Relaxed structures from a DFT study of Co(MeCp)2 adsorbed on hydroxylated α-Al2O3(0001), with 15.3 bridging OH per nm²

They can include metastable forms and reference structures, such as a clean host or a free molecule. Learned potentials proposed many of the starting structures, and made any amorphous part.

A slab (Al49C12CoH35O84, net moment 1 μB), relaxed in r2SCAN+rVV10 with the first 35 atoms held:
181
Lattice="12.5758 0 0 -6.2879 10.891 0 0 0 28" pbc="T T F"
Al 0.001 0 5
Al 8.085 1.556 5
Al 3.594 3.112 5
Al -0.897 4.668 5
Al 7.187 6.224 5
Al 2.696 7.78 5
Al -1.796 9.335 5
O 11.002 0.59 5.137
O 1.299 1.069 5.137
O 3.871 1.453 5.137
O 6.511 2.146 5.137
O 9.383 2.625 5.137
O -0.621 3.009 5.137
O 2.019 3.702 5.137
O 4.892 4.181 5.137
O 7.464 4.565 5.137
O -2.472 5.258 5.137
O 0.401 5.737 5.137
O 2.972 6.121 5.137
O 5.612 6.814 5.137
O -4.091 7.293 5.137
O -1.519 7.677 5.137
O 1.121 8.369 5.137
O 3.994 8.848 5.137
O 6.565 9.233 5.137
O -3.37 9.925 5.137
O -0.498 10.404 5.137
O 2.074 10.789 5.137
Al 5.391 1.038 6.002
Al 0.899 2.594 6.002
Al 8.984 4.149 6.002
Al 4.492 5.705 6.002
Al 0.001 7.261 6.002
Al -4.49 8.817 6.002
Al 3.594 10.373 6.002
Al 2.696 0.519 6.281
Al 10.78 2.075 6.28
Al 6.289 3.631 6.281
Al 1.797 5.187 6.282
Al -2.694 6.742 6.281
Al 5.39 8.298 6.281
Al 0.899 9.854 6.281
O 4.275 0.066 7.281
O 6.789 0.559 7.278
O 9.597 0.933 7.279
O -0.217 1.621 7.28
O 2.298 2.116 7.278
O 5.106 2.489 7.279
O 7.868 3.177 7.281
O 10.382 3.671 7.278
O 0.615 4.045 7.279
O 3.377 4.733 7.282
O 5.89 5.227 7.279
O 8.699 5.601 7.279
O -1.114 6.289 7.281
O 1.399 6.782 7.279
O 4.208 7.156 7.28
O 6.97 7.845 7.281
O -3.092 8.339 7.278
O -0.283 8.712 7.279
O 2.479 9.4 7.281
O 4.992 9.894 7.277
O -4.775 10.268 7.278
Al -1.795 9.334 8.149
Al -6.287 10.89 8.148
Al 8.086 1.555 8.151
Al 3.595 3.11 8.153
Al -0.897 4.666 8.152
Al 7.188 6.222 8.151
Al 2.696 7.777 8.152
Al 5.387 1.038 8.612
Al 0.896 2.595 8.611
Al 8.981 4.151 8.611
Al 4.489 5.705 8.612
Al -0.002 7.261 8.613
Al -4.493 8.817 8.611
Al 3.589 10.373 8.611
O 8.36 0.121 9.466
O 11.182 0.475 9.466
O 1.114 0.964 9.461
O 3.869 1.677 9.465
O 6.694 2.033 9.469
O 9.196 2.52 9.465
O -0.624 3.234 9.461
O 2.202 3.588 9.473
O 4.706 4.077 9.468
O 7.462 4.789 9.464
O -2.289 5.146 9.468
O 0.215 5.632 9.468
O 2.971 6.344 9.467
O 5.795 6.701 9.47
O 8.298 7.187 9.466
O -1.523 7.9 9.462
O 1.305 8.257 9.469
O 3.807 8.745 9.467
O 6.563 9.455 9.462
O -3.189 9.815 9.469
O -0.682 10.298 9.464
Al 2.693 0.518 10.39
Al 10.777 2.074 10.384
Al 6.291 3.63 10.388
Al 1.798 5.185 10.392
Al -2.693 6.741 10.393
Al 5.389 8.298 10.384
Al 0.9 9.852 10.389
Al 12.555 0.02 10.714
Al 8.062 1.575 10.723
Al 3.574 3.133 10.726
Al -0.922 4.688 10.723
Al 7.165 6.243 10.723
Al 2.674 7.799 10.724
Al -1.815 9.351 10.716
O 6.936 0.443 11.61
H 4.84 0.6 11.634
O 9.601 1.102 11.578
O -0.423 1.549 11.599
O 2.459 1.998 11.62
H 0.319 2.176 11.609
O 5.117 2.656 11.571
O 7.663 3.098 11.628
O -2.046 3.555 11.611
H 8.418 3.711 11.65
O 0.619 4.209 11.573
O 3.172 4.653 11.633
O 6.042 5.113 11.614
O 8.705 5.769 11.571
O -1.324 6.208 11.627
O 1.55 6.666 11.613
O 4.217 7.328 11.573
O 6.772 7.773 11.622
O -2.952 8.23 11.596
H 7.529 8.385 11.614
O -0.277 8.876 11.565
O 2.272 9.32 11.631
O 5.152 9.779 11.622
O -4.775 10.453 11.58
O -2.205 10.88 11.616
H 3.924 5.269 11.656
H -0.577 6.83 11.657
H 3.022 9.938 11.659
H 7.327 0.158 12.439
H 2.866 1.683 12.432
H -1.654 3.277 12.444
H 6.443 4.827 12.438
H 1.945 6.381 12.441
H 5.589 9.476 12.423
H 9.747 1.405 12.474
H 5.285 2.922 12.474
H 0.769 4.479 12.479
H 8.884 6.011 12.479
H 4.37 7.611 12.474
H -2.625 7.979 12.463
H -0.113 9.113 12.477
H -4.683 10.726 12.497
H -2.945 10.109 13.547
H 1.072 2.088 13.673
H 11.644 0.331 13.852
H 7.502 8.468 13.852
C -3.386 9.781 14.48
C 0.678 1.666 14.585
C -4.501 8.932 14.644
C -0.375 0.735 14.684
H 4.649 0.912 15.256
H 3.019 2.916 15.477
Co -4.947 10.771 15.531
C -2.968 10.209 15.786
C 1.174 1.912 15.911
C 4.494 0.194 16.063
C 12.002 0.44 16.081
C -4.737 8.778 16.058
H -0.883 10.484 16.147
C 2.259 2.873 16.259
H 1.85 3.881 16.375
H 7.048 8.191 16.501
H 4.981 10.644 16.478
C 0.333 1.217 16.834
C -3.756 9.513 16.756
H 4.377 0.744 16.997
H 2.747 2.607 17.198
H -3.674 9.62 17.828
H 0.449 1.209 17.907

A slab (Al49C12CoH35O84, net moment 1 μB), relaxed in r2SCAN+rVV10 with the first 35 atoms held:
181
Lattice="12.5758 0 0 -6.2879 10.891 0 0 0 28" pbc="T T F"
Al 0.001 0 5
Al 8.085 1.556 5
Al 3.594 3.112 5
Al -0.897 4.668 5
Al 7.187 6.224 5
Al 2.696 7.78 5
Al -1.796 9.335 5
O 11.002 0.59 5.137
O 1.299 1.069 5.137
O 3.871 1.453 5.137
O 6.511 2.146 5.137
O 9.383 2.625 5.137
O -0.621 3.009 5.137
O 2.019 3.702 5.137
O 4.892 4.181 5.137
O 7.464 4.565 5.137
O -2.472 5.258 5.137
O 0.401 5.737 5.137
O 2.972 6.121 5.137
O 5.612 6.814 5.137
O -4.091 7.293 5.137
O -1.519 7.677 5.137
O 1.121 8.369 5.137
O 3.994 8.848 5.137
O 6.565 9.233 5.137
O -3.37 9.925 5.137
O -0.498 10.404 5.137
O 2.074 10.789 5.137
Al 5.391 1.038 6.002
Al 0.899 2.594 6.002
Al 8.984 4.149 6.002
Al 4.492 5.705 6.002
Al 0.001 7.261 6.002
Al -4.49 8.817 6.002
Al 3.594 10.373 6.002
Al 2.696 0.519 6.281
Al 10.78 2.075 6.28
Al 6.289 3.631 6.281
Al 1.797 5.187 6.282
Al -2.694 6.742 6.281
Al 5.39 8.298 6.281
Al 0.899 9.854 6.281
O 4.275 0.066 7.28
O 6.789 0.559 7.278
O 9.597 0.933 7.279
O -0.217 1.622 7.279
O 2.298 2.116 7.278
O 5.107 2.489 7.279
O 7.868 3.178 7.281
O 10.382 3.671 7.278
O 0.615 4.045 7.279
O 3.377 4.733 7.282
O 5.89 5.227 7.279
O 8.699 5.601 7.279
O -1.114 6.289 7.281
O 1.399 6.782 7.279
O 4.208 7.156 7.28
O 6.97 7.845 7.281
O -3.092 8.339 7.278
O -0.283 8.712 7.278
O 2.479 9.4 7.281
O 4.992 9.894 7.277
O -4.775 10.268 7.277
Al 0.001 -0.001 8.148
Al -1.795 9.334 8.149
Al 8.086 1.555 8.151
Al 3.595 3.11 8.153
Al -0.897 4.667 8.152
Al 7.188 6.223 8.152
Al 2.696 7.777 8.152
Al 5.387 1.038 8.611
Al 0.896 2.595 8.611
Al 8.981 4.152 8.611
Al 4.489 5.706 8.613
Al -0.002 7.261 8.613
Al -4.493 8.818 8.611
Al 3.589 10.373 8.611
O 8.361 0.121 9.466
O 11.182 0.475 9.465
O 1.114 0.965 9.46
O 3.869 1.678 9.464
O 6.694 2.034 9.469
O 9.196 2.521 9.465
O -0.624 3.235 9.461
O 2.202 3.589 9.473
O 4.706 4.077 9.468
O 7.462 4.789 9.464
O -2.289 5.146 9.468
O 0.215 5.632 9.468
O 2.971 6.344 9.467
O 5.795 6.702 9.47
O 8.298 7.187 9.466
O -1.522 7.9 9.462
O 1.306 8.257 9.469
O 3.807 8.745 9.468
O 6.564 9.456 9.462
O -3.189 9.816 9.468
O -0.682 10.298 9.463
Al 2.693 0.519 10.389
Al 10.777 2.074 10.383
Al 6.292 3.631 10.387
Al 1.798 5.185 10.391
Al -2.693 6.741 10.393
Al 5.39 8.299 10.385
Al 0.901 9.852 10.389
Al 12.555 0.02 10.714
Al 8.062 1.575 10.723
Al 3.575 3.133 10.725
Al -0.922 4.689 10.723
Al 7.166 6.244 10.723
Al 2.674 7.799 10.724
Al -1.815 9.352 10.715
O 6.936 0.443 11.61
H 4.841 0.603 11.63
O 9.601 1.102 11.577
O -0.424 1.55 11.598
O 2.459 1.999 11.618
H 0.318 2.178 11.605
O 5.117 2.657 11.571
O 7.664 3.098 11.628
O -2.046 3.555 11.611
H 8.419 3.711 11.65
O 0.619 4.209 11.573
O 3.172 4.654 11.633
O 6.042 5.113 11.614
O 8.705 5.77 11.571
O -1.324 6.209 11.627
O 1.55 6.666 11.613
O 4.217 7.328 11.573
O 6.771 7.773 11.625
O -2.952 8.231 11.597
H 7.529 8.384 11.619
O -0.277 8.877 11.565
O 2.272 9.321 11.631
O 5.152 9.78 11.622
O -4.775 10.455 11.58
O -2.204 10.883 11.613
H 3.924 5.27 11.656
H -0.577 6.83 11.656
H 3.022 9.939 11.659
H 7.327 0.158 12.439
H 2.863 1.684 12.432
H -1.654 3.278 12.444
H 6.444 4.827 12.438
H 1.944 6.382 12.441
H 5.588 9.477 12.424
H 9.749 1.404 12.473
H 5.284 2.924 12.474
H 0.768 4.48 12.479
H 8.886 6.01 12.479
H 4.37 7.61 12.475
H -2.622 7.98 12.463
H -0.113 9.114 12.477
H -4.684 10.735 12.496
H -2.936 10.144 13.523
H 1.069 2.127 13.636
H 11.655 0.359 13.879
H 7.517 8.509 13.897
C -3.363 9.836 14.47
C 0.69 1.72 14.562
C -0.354 0.783 14.695
C -4.475 8.99 14.67
H 4.679 0.984 15.165
H 3.032 3.007 15.383
Co -4.91 10.845 15.528
C -2.927 10.294 15.758
C 1.208 1.992 15.873
C 4.536 0.289 15.995
C 12.044 0.516 16.1
C -4.685 8.862 16.091
H -0.838 10.585 16.085
C 2.293 2.965 16.185
H 1.879 3.971 16.303
H 5.034 10.724 16.523
H 7.11 8.281 16.559
C 0.385 1.31 16.823
C -3.696 9.616 16.757
H 4.43 0.868 16.914
H 2.807 2.711 17.114
H -3.597 9.746 17.824
H 0.519 1.323 17.895

A slab (Al49C12CoH35O84, net moment 1 μB), relaxed in r2SCAN+rVV10 with the first 35 atoms held:
181
Lattice="12.5758 0 0 -6.2879 10.891 0 0 0 28" pbc="T T F"
Al 0.001 0 5
Al 8.085 1.556 5
Al 3.594 3.112 5
Al -0.897 4.668 5
Al 7.187 6.224 5
Al 2.696 7.78 5
Al -1.796 9.335 5
O 11.002 0.59 5.137
O 1.299 1.069 5.137
O 3.871 1.453 5.137
O 6.511 2.146 5.137
O 9.383 2.625 5.137
O -0.621 3.009 5.137
O 2.019 3.702 5.137
O 4.892 4.181 5.137
O 7.464 4.565 5.137
O -2.472 5.258 5.137
O 0.401 5.737 5.137
O 2.972 6.121 5.137
O 5.612 6.814 5.137
O -4.091 7.293 5.137
O -1.519 7.677 5.137
O 1.121 8.369 5.137
O 3.994 8.848 5.137
O 6.565 9.233 5.137
O -3.37 9.925 5.137
O -0.498 10.404 5.137
O 2.074 10.789 5.137
Al 5.391 1.038 6.002
Al 0.899 2.594 6.002
Al 8.984 4.149 6.002
Al 4.492 5.705 6.002
Al 0.001 7.261 6.002
Al -4.49 8.817 6.002
Al 3.594 10.373 6.002
Al 2.696 0.519 6.281
Al 10.78 2.075 6.281
Al 6.289 3.631 6.28
Al 1.797 5.187 6.281
Al -2.694 6.743 6.281
Al 5.39 8.299 6.281
Al 0.899 9.854 6.281
O 4.275 0.065 7.282
O 6.789 0.559 7.279
O 9.597 0.933 7.279
O -0.216 1.621 7.28
O 2.298 2.115 7.279
O 5.106 2.489 7.28
O 7.868 3.177 7.28
O 10.382 3.671 7.278
O 0.615 4.045 7.279
O 3.377 4.733 7.281
O 5.89 5.226 7.276
O 8.699 5.6 7.277
O -1.115 6.289 7.281
O 1.399 6.783 7.279
O 4.207 7.156 7.279
O 6.97 7.845 7.279
O -3.092 8.339 7.278
O -0.283 8.712 7.28
O 2.478 9.401 7.281
O 4.992 9.895 7.278
O -4.774 10.268 7.279
Al -0.897 4.666 8.15
Al 7.187 6.222 8.144
Al 0.001 -0.001 8.151
Al 8.086 1.555 8.152
Al 3.594 3.11 8.152
Al 2.695 7.778 8.152
Al -1.795 9.333 8.153
Al 5.387 1.038 8.613
Al 0.896 2.594 8.613
Al 8.981 4.149 8.611
Al 4.487 5.706 8.611
Al -0.003 7.261 8.613
Al -4.493 8.819 8.61
Al 3.591 10.375 8.612
O 8.36 0.121 9.464
O 11.186 0.479 9.467
O 1.114 0.965 9.467
O 3.87 1.677 9.466
O 6.693 2.033 9.47
O 9.196 2.519 9.465
O -0.624 3.233 9.462
O 2.204 3.59 9.469
O 4.705 4.077 9.467
O 7.459 4.787 9.459
O -2.291 5.148 9.468
O 0.215 5.631 9.466
O 2.97 6.344 9.466
O 5.794 6.701 9.464
O 8.3 7.186 9.46
O -1.521 7.9 9.466
O 1.304 8.257 9.469
O 3.806 8.744 9.466
O 6.563 9.458 9.461
O -3.188 9.812 9.473
O -0.684 10.299 9.469
Al 2.697 0.518 10.39
Al 10.781 2.074 10.392
Al 6.287 3.63 10.386
Al 1.799 5.185 10.391
Al -2.697 6.741 10.39
Al 5.388 8.3 10.382
Al 0.901 9.853 10.388
Al 12.554 0.022 10.722
Al 8.064 1.576 10.723
Al 3.572 3.132 10.724
Al -0.917 4.684 10.718
Al 7.163 6.241 10.706
Al 2.674 7.798 10.725
Al -1.817 9.355 10.726
O 6.941 0.445 11.614
O 9.604 1.102 11.571
O -0.426 1.541 11.627
O 2.448 1.998 11.613
O 5.114 2.659 11.573
O 7.667 3.104 11.622
O -2.053 3.561 11.595
H 8.419 3.723 11.619
O 0.621 4.21 11.566
O 3.171 4.653 11.631
O 6.049 5.114 11.618
O 8.695 5.779 11.571
O -1.313 6.211 11.622
O 1.547 6.667 11.611
H -0.557 6.823 11.642
O 4.217 7.324 11.571
O 6.77 7.775 11.599
O -2.937 8.22 11.617
H 7.519 8.395 11.62
O -0.275 8.879 11.572
O 2.273 9.321 11.628
O 5.138 9.781 11.606
H 3.028 9.934 11.649
O -4.77 10.434 11.573
O -2.219 10.876 11.632
H 4.822 0.6 11.656
H 0.321 2.163 11.658
H 3.923 5.269 11.656
H 7.342 0.157 12.437
H 2.844 1.715 12.44
H 6.47 4.825 12.433
H 1.935 6.382 12.442
H -2.533 7.909 12.432
H 5.517 9.504 12.444
H 9.791 1.339 12.479
H 5.275 2.938 12.474
H -1.724 3.311 12.462
H 0.783 4.446 12.479
H 8.78 6.02 12.497
H 4.374 7.58 12.48
H -0.108 9.143 12.476
H -4.615 10.707 12.477
H -2.201 5.428 13.542
H 6.696 6.856 13.555
H 8.63 3.382 13.863
H -3.995 8.735 13.946
C -2.548 5.006 14.476
C 9.146 3.919 14.649
C 6.819 6.723 14.621
C -4.198 8.757 15.019
H 5.65 4.881 15.1
H -1.27 7.342 15.227
H -4.787 9.659 15.226
C 6.279 5.694 15.436
C 7.63 7.541 15.453
Co 8.331 5.581 15.622
H -3.252 8.864 15.552
C -2.175 5.483 15.78
C -1.24 6.614 16.041
C 9.012 3.684 16.065
H -0.209 6.254 16.118
H 8.393 2.924 16.518
C 9.841 4.601 16.752
C 6.64 5.954 16.804
C 7.475 7.084 16.813
H -1.479 7.129 16.973
H 6.372 5.347 17.655
H 7.961 7.516 17.676
H -2.639 4.7 17.823

A slab (Al49C12CoH35O84, net moment 1 μB), relaxed in r2SCAN+rVV10 with the first 35 atoms held:
181
Lattice="12.5758 0 0 -6.2879 10.891 0 0 0 28" pbc="T T F"
Al 0.001 0 5
Al 8.085 1.556 5
Al 3.594 3.112 5
Al -0.897 4.668 5
Al 7.187 6.224 5
Al 2.696 7.78 5
Al -1.796 9.335 5
O 11.002 0.59 5.137
O 1.299 1.069 5.137
O 3.871 1.453 5.137
O 6.511 2.146 5.137
O 9.383 2.625 5.137
O -0.621 3.009 5.137
O 2.019 3.702 5.137
O 4.892 4.181 5.137
O 7.464 4.565 5.137
O -2.472 5.258 5.137
O 0.401 5.737 5.137
O 2.972 6.121 5.137
O 5.612 6.814 5.137
O -4.091 7.293 5.137
O -1.519 7.677 5.137
O 1.121 8.369 5.137
O 3.994 8.848 5.137
O 6.565 9.233 5.137
O -3.37 9.925 5.137
O -0.498 10.404 5.137
O 2.074 10.789 5.137
Al 5.391 1.038 6.002
Al 0.899 2.594 6.002
Al 8.984 4.149 6.002
Al 4.492 5.705 6.002
Al 0.001 7.261 6.002
Al -4.49 8.817 6.002
Al 3.594 10.373 6.002
Al 2.696 0.519 6.281
Al 10.78 2.075 6.281
Al 6.289 3.631 6.281
Al 1.797 5.187 6.281
Al -2.694 6.742 6.281
Al 5.39 8.299 6.28
Al 0.899 9.854 6.28
O 4.275 0.066 7.282
O 6.788 0.559 7.278
O 9.598 0.933 7.279
O -0.216 1.622 7.281
O 2.298 2.116 7.279
O 5.106 2.489 7.279
O 7.869 3.177 7.281
O 10.382 3.67 7.279
O 0.615 4.045 7.28
O 3.377 4.733 7.282
O 5.89 5.226 7.277
O 8.7 5.599 7.278
O -1.114 6.288 7.282
O 1.399 6.782 7.279
O 4.207 7.156 7.278
O 6.97 7.845 7.28
O -3.092 8.339 7.278
O -0.284 8.712 7.279
O 2.478 9.401 7.279
O 4.992 9.895 7.277
O -4.774 10.268 7.278
Al 0.002 -0.001 8.149
Al 7.188 6.222 8.148
Al 2.696 7.779 8.149
Al 8.085 1.554 8.152
Al 3.594 3.11 8.153
Al -0.897 4.666 8.153
Al -1.795 9.334 8.152
Al 5.387 1.039 8.612
Al 0.896 2.595 8.613
Al 8.981 4.148 8.613
Al 4.489 5.705 8.611
Al -0.004 7.261 8.612
Al -4.493 8.817 8.61
Al 3.592 10.375 8.61
O 8.358 0.12 9.461
O 11.187 0.48 9.467
O 1.114 0.966 9.467
O 3.869 1.678 9.466
O 6.694 2.034 9.469
O 9.197 2.518 9.468
O -0.623 3.232 9.467
O 2.203 3.591 9.472
O 4.705 4.077 9.468
O 7.461 4.787 9.463
O -2.289 5.145 9.47
O 0.214 5.632 9.468
O 2.972 6.345 9.467
O 5.791 6.699 9.468
O 8.302 7.184 9.459
O -1.521 7.9 9.466
O 1.304 8.256 9.466
O 3.808 8.744 9.462
O 6.565 9.459 9.458
O -3.189 9.812 9.472
O -0.686 10.3 9.466
Al 2.698 0.519 10.389
Al 10.78 2.072 10.393
Al 6.289 3.63 10.388
Al 1.797 5.186 10.39
Al -2.694 6.74 10.39
Al 5.392 8.298 10.387
Al 0.896 9.853 10.383
Al 12.557 0.017 10.717
Al 8.062 1.577 10.724
Al 3.572 3.135 10.725
Al -0.921 4.686 10.726
Al 7.167 6.241 10.715
Al 2.674 7.798 10.716
Al -1.819 9.354 10.725
O 6.937 0.443 11.61
H 4.826 0.599 11.649
O 9.603 1.096 11.567
O -0.419 1.538 11.631
O 2.45 2 11.616
O 5.113 2.659 11.571
O 7.661 3.099 11.627
O -2.049 3.554 11.606
O 0.622 4.212 11.571
O 3.171 4.656 11.633
O 6.045 5.115 11.618
O 8.704 5.772 11.572
O -1.32 6.209 11.629
O 1.551 6.671 11.614
O 4.208 7.341 11.593
O 6.773 7.773 11.591
O -2.943 8.223 11.615
H 7.522 8.391 11.611
O -0.276 8.88 11.57
O 2.279 9.33 11.612
O 5.146 9.778 11.601
H 3.022 9.958 11.589
O -4.768 10.439 11.576
O -2.217 10.877 11.63
H 0.33 2.158 11.652
H 8.417 3.71 11.652
H 3.924 5.27 11.663
H -0.567 6.823 11.653
H 7.328 0.169 12.443
H 2.858 1.712 12.436
H 6.461 4.818 12.433
H 1.961 6.38 12.432
H -2.55 7.931 12.441
H 9.761 1.299 12.49
H 5.283 2.921 12.475
H -1.692 3.279 12.453
H 0.785 4.472 12.477
H 8.847 6.039 12.48
H 4.327 7.695 12.477
H -0.115 9.147 12.474
H 5.497 9.509 12.456
H -4.631 10.737 12.475
H 5.859 6.919 13.672
H 3.33 9.624 13.652
H 11.684 0.475 13.762
H -4.817 8.781 13.868
C 3.813 10.001 14.542
C 11.184 0.014 14.604
C 6.212 7.361 14.592
C 7.217 8.345 14.694
H 3.946 5.987 15.464
H 2.215 7.927 15.521
Co 5.468 9.121 15.538
C 5.724 7.096 15.914
C 3.486 9.614 15.886
C 11.491 0.236 15.996
C 7.406 8.644 16.092
C 4.684 6.086 16.261
C 2.37 8.704 16.271
H -0.298 0.875 16.367
H 5.143 5.104 16.408
H 1.434 9.266 16.359
H -4.47 9.363 16.491
C 6.531 7.83 16.841
C 4.294 10.385 16.779
H 4.162 6.345 17.184
H 2.555 8.223 17.232
H 6.41 7.832 17.914
H 4.278 10.319 17.857
